Relaxed crystal structures

NaLiBa2F6 (P-3m1), relaxed in r2SCAN:
{"group": "P-3m1", "cell": {"a": 5.734, "c": 4.8}, "sites": [["Ba", "2d", "1/3", "2/3", 0.7641], ["Li", "1a", 0, 0, 0], ["Na", "1b", 0, 0, 0.5], ["F", "6i", 0.1707, 0.3414, 0.2304]]}
